Relaxed crystal structures

Ba4NiO5 (P4/nmm), relaxed in r2SCAN+U:
{"group": "P4/nmm", "origin": 2, "cell": {"a": 3.925, "c": 24.339}, "sites": [["O", "2a", 0.75, 0.25, 0], ["Ni", "2c", 0.25, 0.25, 0.0252], ["O", "2c", 0.25, 0.25, 0.1077], ["Ba", "2c", 0.25, 0.25, 0.8987], ["Ba", "2c", 0.25, 0.25, 0.2156], ["O", "2c", 0.25, 0.25, 0.7863], ["O", "2c", 0.25, 0.25, 0.3303], ["Ba", "2c", 0.25, 0.25, 0.6707], ["Ba", "2c", 0.25, 0.25, 0.4431], ["O", "2c", 0.25, 0.25, 0.5576]]}

BaNiO2 (P4/nmm), relaxed in r2SCAN+U:
{"group": "P4/nmm", "origin": 2, "cell": {"a": 3.926, "c": 7.71}, "sites": [["O", "2a", 0.75, 0.25, 0], ["Ni", "2c", 0.25, 0.25, 0.0803], ["O", "2c", 0.25, 0.25, 0.3416], ["Ba", "2c", 0.25, 0.25, 0.6816]]}

Ba3SrNiO5 (P4/nmm), relaxed in r2SCAN+U:
{"group": "P4/nmm", "origin": 2, "cell": {"a": 3.874, "c": 24.225}, "sites": [["O", "2a", 0.75, 0.25, 0], ["Ni", "2c", 0.25, 0.25, 0.0249], ["O", "2c", 0.25, 0.25, 0.1066], ["Sr", "2c", 0.25, 0.25, 0.8993], ["Ba", "2c", 0.25, 0.25, 0.2111], ["O", "2c", 0.25, 0.25, 0.7948], ["O", "2c", 0.25, 0.25, 0.3297], ["Ba", "2c", 0.25, 0.25, 0.6731], ["Ba", "2c", 0.25, 0.25, 0.4421], ["O", "2c", 0.25, 0.25, 0.5598]]}

Ba3SrNiO5 (P4/nmm), relaxed in r2SCAN+U:
{"group": "P4/nmm", "origin": 2, "cell": {"a": 3.884, "c": 23.903}, "sites": [["O", "2a", 0.75, 0.25, 0], ["Ni", "2c", 0.25, 0.25, 0.0263], ["O", "2c", 0.25, 0.25, 0.111], ["Ba", "2c", 0.25, 0.25, 0.8971], ["Sr", "2c", 0.25, 0.25, 0.2144], ["O", "2c", 0.25, 0.25, 0.7864], ["O", "2c", 0.25, 0.25, 0.3215], ["Ba", "2c", 0.25, 0.25, 0.6754], ["Ba", "2c", 0.25, 0.25, 0.4417], ["O", "2c", 0.25, 0.25, 0.5562]]}

Ra2BaNiO4 (P4/nmm), relaxed in r2SCAN+U:
{"group": "P4/nmm", "origin": 2, "cell": {"a": 3.98, "c": 19.299}, "sites": [["O", "2a", 0.75, 0.25, 0], ["Ni", "2c", 0.25, 0.25, 0.0315], ["O", "2c", 0.25, 0.25, 0.135], ["Ba", "2c", 0.25, 0.25, 0.8734], ["Ra", "2c", 0.25, 0.25, 0.2734], ["O", "2c", 0.25, 0.25, 0.7338], ["O", "2c", 0.25, 0.25, 0.4306], ["Ra", "2c", 0.25, 0.25, 0.5751]]}

Ba4NiO5 (Immm), relaxed in r2SCAN+U:
{"group": "Immm", "cell": {"a": 3.914, "b": 3.917, "c": 24.025}, "sites": [["Ni", "2a", 0, 0, 0], ["O", "2d", 0.5, 0, 0.5], ["O", "4i", 0, 0, 0.0794], ["Ba", "4i", 0, 0, 0.4221], ["Ba", "4i", 0, 0, 0.1925], ["O", "4i", 0, 0, 0.3061]]}

Ba7Ni2O9 (Fm-3m), relaxed in r2SCAN+U:
{"group": "Fm-3m", "cell": {"a": 15.99}, "sites": [["O", "4a", 0, 0, 0], ["Ni", "24e", 0.1328, 0, 0], ["O", "48h", 0, 0.1374, 0.1374], ["O", "24e", 0.3365, 0, 0], ["O", "32f", 0.3384, 0.3384, 0.3384], ["Ba", "4b", 0.5, 0.5, 0.5], ["Ba", "32f", 0.156, 0.156, 0.156], ["Ba", "48i", 0.5, 0.3336, 0.3336]]}

Ba6SrNi2O9 (I4mm), relaxed in r2SCAN+U:
{"group": "I4mm", "cell": {"a": 3.897, "c": 43.038}, "sites": [["O", "4b", 0, 0.5, 0], ["Ni", "2a", 0, 0, 0.0142], ["O", "2a", 0, 0, 0.06], ["Ba", "2a", 0, 0, 0.119], ["O", "2a", 0, 0, 0.1846], ["Ba", "2a", 0, 0, 0.2486], ["O", "2a", 0, 0, 0.3126], ["Ba", "2a", 0, 0, 0.3779], ["O", "2a", 0, 0, 0.439], ["Ni", "2a", 0, 0, 0.4859], ["Sr", "2a", 0, 0, 0.5571], ["O", "2a", 0, 0, 0.6154], ["Ba", "2a", 0, 0, 0.684], ["O", "2a", 0, 0, 0.7475], ["Ba", "2a", 0, 0, 0.8134], ["O", "2a", 0, 0, 0.8781], ["Ba", "2a", 0, 0, 0.943]]}

Ba4NiO5 (P4/nmm), relaxed in r2SCAN:
{"group": "P4/nmm", "origin": 2, "cell": {"a": 3.918, "c": 24.321}, "sites": [["O", "2a", 0.75, 0.25, 0], ["Ni", "2c", 0.25, 0.25, 0.0249], ["O", "2c", 0.25, 0.25, 0.107], ["Ba", "2c", 0.25, 0.25, 0.8995], ["Ba", "2c", 0.25, 0.25, 0.2151], ["O", "2c", 0.25, 0.25, 0.7866], ["O", "2c", 0.25, 0.25, 0.3298], ["Ba", "2c", 0.25, 0.25, 0.671], ["Ba", "2c", 0.25, 0.25, 0.443], ["O", "2c", 0.25, 0.25, 0.5576]]}
